Relaxed structures: Pnma GeSe(100) on F-43m AlAs(110)

8 cells of GeSe(100) on 6 of AlAs(110), with [031] along [1-1-4]; the film is strained by +1.5% and −3.0% in the plane and +0.5% along its normal. The learned potential PET-MAD placed the film on the substrate, for up to three pairs of terminations. DFT then relaxed up to 6 Å on each side of the interface, with the rest of the substrate held and the rest of the film rigid, and the same atoms of each slab alone.

The interface (54 Al, 54 As, 80 Ge and 80 Se atoms), relaxed in r2SCAN+rVV10:
268
Lattice="4.0073 11.3344 0 -12.0219 0 0 0 0 57.6" pbc="T T F"
As -10.022 4.08 6.894
As -6.015 4.08 6.894
As -2.008 4.08 6.894
As -6.015 9.747 6.894
As -2.008 9.747 6.894
As 2 9.747 6.894
Al -8.018 5.238 7.573
Al -4.011 5.238 7.573
Al -0.003 5.238 7.573
Al -8.018 10.906 7.573
Al -4.011 10.906 7.573
Al -0.003 10.906 7.573
Al -10.018 2.849 9.016
Al -6.01 2.849 9.016
Al -2.003 2.849 9.016
Al -6.01 8.516 9.016
Al -2.003 8.516 9.016
Al 2.004 8.516 9.016
As -8.015 1.425 9.129
As -4.008 1.425 9.129
As -0.001 1.425 9.129
As -8.015 7.093 9.129
As -4.008 7.093 9.129
As -0.001 7.093 9.129
As -10.017 4.222 11.092
As -6.01 4.222 11.092
As -2.003 4.222 11.092
Al -8.013 5.653 11.132
Al -4.006 5.653 11.132
Al 0.002 5.653 11.132
As -6.01 9.889 11.092
As -2.003 9.889 11.092
As 2.005 9.889 11.092
Al -8.013 11.32 11.132
Al -4.006 11.32 11.132
Al 0.001 11.32 11.132
As -8.015 1.417 13.115
As -4.007 1.417 13.115
As 0 1.417 13.115
Al -10.018 2.834 13.115
Al -6.011 2.834 13.115
Al -2.004 2.834 13.115
As -8.015 7.084 13.115
As -4.007 7.084 13.115
As 0 7.084 13.115
Al -6.011 8.501 13.115
Al -2.004 8.501 13.115
Al 2.004 8.501 13.115
Al -8.015 0 15.119
Al -4.007 0 15.119
Al 0 0 15.119
As -10.018 4.25 15.119
As -6.011 4.25 15.119
As -2.004 4.25 15.119
Al -8.015 5.667 15.119
Al -4.007 5.667 15.119
Al 0 5.667 15.119
As -6.011 9.918 15.119
As -2.004 9.918 15.119
As 2.004 9.918 15.119
As -8.015 1.417 17.122
As -4.007 1.417 17.122
As 0 1.417 17.122
Al -10.018 2.834 17.122
Al -6.011 2.834 17.122
Al -2.004 2.834 17.122
As -8.015 7.084 17.122
As -4.007 7.084 17.122
As 0 7.084 17.122
Al -6.011 8.501 17.122
Al -2.004 8.501 17.122
Al 2.004 8.501 17.122
Al -8.025 0.013 19.148
As -6.01 4.231 19.141
As -1.989 4.246 19.121
As -10.03 4.251 19.107
Al -8.017 5.65 19.105
Al -4 5.653 19.144
Al 0 5.684 19.136
As -6.002 9.905 19.118
As -2.023 9.914 19.139
As 2.008 9.931 19.097
Al -8.003 11.331 19.134
Al -0.009 11.323 19.106
As -3.997 1.458 21.097
Al -1.954 2.806 21.107
Al -10.051 2.871 21.134
As -8.02 7.104 21.095
As 0 7.162 21.123
Al -5.979 8.475 21.114
Al 2.02 8.55 21.116
As -8.053 1.433 21.184
As 0.023 1.381 21.18
Al -6.036 2.83 21.173
As -3.996 7.032 21.199
Al -2.041 8.504 21.159
Al -8.099 5.338 22.739
Al 0.105 11.028 22.724
Al 0 5.575 22.958
Al -7.956 11.076 23.018
As -1.957 4.162 23.109
Al -3.994 5.493 23.14
Al -4.149 11.188 23.07
As -10.101 4.118 23.205
As -6.052 4.154 23.228
As -6.009 9.663 23.193
As 2.041 9.733 23.23
As -2.028 9.948 23.158
Ge -0.656 3.506 25.392
Se -0.323 6.115 25.52
Se -11.463 0.393 25.64
Ge -8.946 0.854 25.593
Ge -1.414 9.191 25.641
Ge -4.113 6.48 25.701
Ge 2.218 6.515 25.809
Ge -2.993 0.756 25.855
Ge -6.292 3.43 25.943
Ge -7.463 9.092 25.871
Se -5.497 0.433 26.046
Se -3.973 8.915 26.038
Se -6.499 6.043 26.101
Se -8.892 3.252 26.154
Se -3.135 3.269 26.154
Se 2.004 8.964 26.388
Se -8.5 0.358 28.034
Se -3.406 6.08 28.079
Se 0.065 3.257 28.245
Se -2.488 0.452 28.33
Se -9.487 6.027 28.289
Ge 0.05 0.83 28.436
Ge -0.871 6.441 28.418
Se -6.902 8.931 28.385
Se -0.931 8.856 28.482
Ge -5.968 0.702 28.557
Se -5.922 3.215 28.595
Ge -6.94 6.396 28.622
Ge -4.369 9.191 28.56
Ge -9.462 3.481 28.662
Ge -3.391 3.55 28.657
Ge 1.561 9.237 28.852
Ge -9.855 1.455 31.347
Ge -3.844 1.455 31.347
Ge -7.35 4.288 31.347
Ge -1.339 4.288 31.347
Ge -4.846 7.122 31.347
Ge 1.165 7.122 31.347
Ge -8.352 9.956 31.347
Ge -2.341 9.956 31.347
Se -7.312 1.775 31.619
Se -1.301 1.775 31.619
Se -4.807 4.608 31.619
Se 1.204 4.608 31.619
Se -8.314 7.442 31.619
Se -2.303 7.442 31.619
Se -5.809 10.275 31.619
Se 0.202 10.275 31.619
Se -10.315 1.779 33.854
Se -4.304 1.779 33.854
Se -7.81 4.612 33.854
Se -1.799 4.612 33.854
Se -5.306 7.446 33.854
Se 0.705 7.446 33.854
Se -2.801 10.279 33.854
Se 3.21 10.279 33.854
Ge -6.843 1.459 34.127
Ge -0.832 1.459 34.127
Ge -10.349 4.293 34.127
Ge -4.338 4.293 34.127
Ge -7.845 7.126 34.127
Ge -1.834 7.126 34.127
Ge -5.34 9.96 34.127
Ge 0.671 9.96 34.127
Ge -8.911 0.693 36.827
Ge -2.9 0.693 36.827
Ge -6.406 3.526 36.827
Ge -0.395 3.526 36.827
Ge -3.901 6.36 36.827
Ge 2.11 6.36 36.827
Ge -7.408 9.193 36.827
Ge -1.397 9.193 36.827
Se -11.455 0.369 37.102
Se -5.444 0.369 37.102
Se -8.95 3.203 37.102
Se -2.939 3.203 37.102
Se -6.446 6.037 37.102
Se -0.435 6.037 37.102
Se -3.941 8.87 37.102
Se 2.07 8.87 37.102
Se -8.455 0.368 39.332
Se -2.444 0.368 39.332
Se -5.95 3.202 39.332
Se 0.061 3.202 39.332
Se -9.456 6.035 39.332
Se -3.446 6.035 39.332
Se -6.952 8.869 39.332
Se -0.941 8.869 39.332
Ge -5.912 0.689 39.606
Ge 0.099 0.689 39.606
Ge -9.419 3.523 39.606
Ge -3.408 3.523 39.606
Ge -6.914 6.357 39.606
Ge -0.903 6.357 39.606
Ge -4.41 9.19 39.606
Ge 1.601 9.19 39.606
Ge -9.855 1.455 42.305
Ge -3.844 1.455 42.305
Ge -7.35 4.288 42.305
Ge -1.339 4.288 42.305
Ge -4.846 7.122 42.305
Ge 1.165 7.122 42.305
Ge -8.352 9.956 42.305
Ge -2.341 9.956 42.305
Se -7.312 1.775 42.577
Se -1.301 1.775 42.577
Se -4.807 4.608 42.577
Se 1.204 4.608 42.577
Se -8.314 7.442 42.577
Se -2.303 7.442 42.577
Se -5.809 10.275 42.577
Se 0.202 10.275 42.577
Se -10.315 1.779 44.812
Se -4.304 1.779 44.812
Se -7.81 4.612 44.812
Se -1.799 4.612 44.812
Se -5.306 7.446 44.812
Se 0.705 7.446 44.812
Se -2.801 10.279 44.812
Se 3.21 10.279 44.812
Ge -6.843 1.459 45.085
Ge -0.832 1.459 45.085
Ge -10.349 4.293 45.085
Ge -4.338 4.293 45.085
Ge -7.845 7.126 45.085
Ge -1.834 7.126 45.085
Ge -5.34 9.96 45.085
Ge 0.671 9.96 45.085
Ge -8.858 0.758 47.921
Ge -2.848 0.758 47.921
Ge -6.354 3.592 47.921
Ge -0.343 3.592 47.921
Ge -3.849 6.426 47.921
Ge 2.162 6.426 47.921
Ge -7.356 9.259 47.921
Ge -1.345 9.259 47.921
Se -11.415 0.451 48.135
Se -5.404 0.451 48.135
Se -8.91 3.285 48.135
Se -2.899 3.285 48.135
Se -6.406 6.118 48.135
Se -0.395 6.118 48.135
Se -3.901 8.952 48.135
Se 2.11 8.952 48.135
Se -8.395 0.442 50.403
Se -2.384 0.442 50.403
Se -5.89 3.275 50.403
Se 0.121 3.275 50.403
Se -9.397 6.109 50.403
Se -3.386 6.109 50.403
Se -6.892 8.943 50.403
Se -0.881 8.943 50.403
Ge -5.846 0.741 50.611
Ge 0.165 0.741 50.611
Ge -9.353 3.575 50.611
Ge -3.342 3.575 50.611
Ge -6.848 6.408 50.611
Ge -0.837 6.408 50.611
Ge -4.343 9.242 50.611
Ge 1.667 9.242 50.611

The strained slab of Pnma GeSe(100) alone (80 Ge and 80 Se atoms), relaxed in r2SCAN+rVV10:
160
Lattice="4.0073 11.3344 0 -12.0219 0 0 0 0 38.4" pbc="T T F"
Ge -8.776 0.744 6.844
Ge -2.766 0.744 6.847
Ge -6.272 3.579 6.847
Ge -0.259 3.577 6.845
Ge -3.768 6.411 6.847
Ge 2.245 6.411 6.845
Ge -7.273 9.245 6.844
Ge -1.264 9.244 6.847
Se -11.32 0.45 7.036
Se -5.311 0.449 7.036
Se -8.816 3.283 7.036
Se -2.804 3.283 7.037
Se -6.312 6.118 7.035
Se -0.3 6.116 7.037
Se -3.808 8.95 7.036
Se 2.204 8.95 7.036
Se -8.324 0.453 9.319
Se -2.313 0.453 9.321
Se -5.819 3.287 9.321
Se 0.192 3.287 9.319
Se -9.325 6.12 9.319
Se -3.314 6.12 9.32
Se -6.82 8.954 9.318
Se -0.81 8.954 9.321
Ge -5.775 0.751 9.529
Ge 0.236 0.752 9.528
Ge -9.281 3.585 9.528
Ge -3.271 3.585 9.529
Ge -6.777 6.418 9.528
Ge -0.766 6.418 9.529
Ge -4.272 9.252 9.529
Ge 1.739 9.252 9.529
Ge -9.762 1.47 12.331
Ge -3.751 1.47 12.331
Ge -7.257 4.303 12.331
Ge -1.246 4.303 12.331
Ge -4.753 7.137 12.331
Ge 1.258 7.137 12.331
Ge -8.259 9.971 12.331
Ge -2.248 9.971 12.331
Se -7.219 1.79 12.603
Se -1.208 1.79 12.603
Se -4.715 4.623 12.603
Se 1.296 4.623 12.603
Se -8.221 7.457 12.603
Se -2.21 7.457 12.603
Se -5.716 10.29 12.603
Se 0.294 10.29 12.603
Se -10.222 1.794 14.838
Se -4.211 1.794 14.838
Se -7.718 4.627 14.838
Se -1.707 4.627 14.838
Se -5.213 7.461 14.838
Se 0.798 7.461 14.838
Se -2.708 10.294 14.838
Se 3.303 10.294 14.838
Ge -6.75 1.474 15.11
Ge -0.739 1.474 15.11
Ge -10.256 4.307 15.11
Ge -4.246 4.307 15.11
Ge -7.752 7.141 15.11
Ge -1.741 7.141 15.11
Ge -5.247 9.975 15.11
Ge 0.764 9.975 15.11
Ge -8.818 0.708 17.811
Ge -2.807 0.708 17.811
Ge -6.313 3.541 17.811
Ge -0.302 3.541 17.811
Ge -3.809 6.375 17.811
Ge 2.202 6.375 17.811
Ge -7.315 9.208 17.811
Ge -1.304 9.208 17.811
Se -11.362 0.384 18.086
Se -5.351 0.384 18.086
Se -8.857 3.218 18.086
Se -2.847 3.218 18.086
Se -6.353 6.052 18.086
Se -0.342 6.052 18.086
Se -3.848 8.885 18.086
Se 2.163 8.885 18.086
Se -8.362 0.383 20.316
Se -2.351 0.383 20.316
Se -5.857 3.216 20.316
Se 0.154 3.216 20.316
Se -9.364 6.05 20.316
Se -3.353 6.05 20.316
Se -6.859 8.884 20.316
Se -0.848 8.884 20.316
Ge -5.82 0.704 20.59
Ge 0.191 0.704 20.59
Ge -9.326 3.538 20.59
Ge -3.315 3.538 20.59
Ge -6.822 6.371 20.59
Ge -0.811 6.371 20.59
Ge -4.317 9.205 20.59
Ge 1.694 9.205 20.59
Ge -9.762 1.47 23.289
Ge -3.751 1.47 23.289
Ge -7.257 4.303 23.289
Ge -1.246 4.303 23.289
Ge -4.753 7.137 23.289
Ge 1.258 7.137 23.289
Ge -8.259 9.971 23.289
Ge -2.248 9.971 23.289
Se -7.219 1.79 23.561
Se -1.208 1.79 23.561
Se -4.715 4.623 23.561
Se 1.296 4.623 23.561
Se -8.221 7.457 23.561
Se -2.21 7.457 23.561
Se -5.716 10.29 23.561
Se 0.294 10.29 23.561
Se -10.222 1.794 25.796
Se -4.211 1.794 25.796
Se -7.718 4.627 25.796
Se -1.707 4.627 25.796
Se -5.213 7.461 25.796
Se 0.798 7.461 25.796
Se -2.708 10.294 25.796
Se 3.303 10.294 25.796
Ge -6.75 1.474 26.068
Ge -0.739 1.474 26.068
Ge -10.256 4.307 26.068
Ge -4.246 4.307 26.068
Ge -7.752 7.141 26.068
Ge -1.741 7.141 26.068
Ge -5.247 9.975 26.068
Ge 0.764 9.975 26.068
Ge -8.766 0.773 28.905
Ge -2.755 0.773 28.905
Ge -6.261 3.607 28.905
Ge -0.25 3.607 28.905
Ge -3.757 6.441 28.905
Ge 2.254 6.441 28.905
Ge -7.263 9.274 28.905
Ge -1.252 9.274 28.905
Se -11.322 0.466 29.118
Se -5.311 0.466 29.118
Se -8.818 3.3 29.118
Se -2.807 3.3 29.118
Se -6.313 6.133 29.118
Se -0.302 6.133 29.118
Se -3.809 8.967 29.118
Se 2.202 8.967 29.118
Se -8.302 0.457 31.387
Se -2.291 0.457 31.387
Se -5.798 3.29 31.387
Se 0.213 3.29 31.387
Se -9.304 6.124 31.387
Se -3.293 6.124 31.387
Se -6.799 8.957 31.387
Se -0.789 8.957 31.387
Ge -5.753 0.756 31.595
Ge 0.257 0.756 31.595
Ge -9.26 3.589 31.595
Ge -3.249 3.589 31.595
Ge -6.755 6.423 31.595
Ge -0.744 6.423 31.595
Ge -4.251 9.257 31.595
Ge 1.76 9.257 31.595
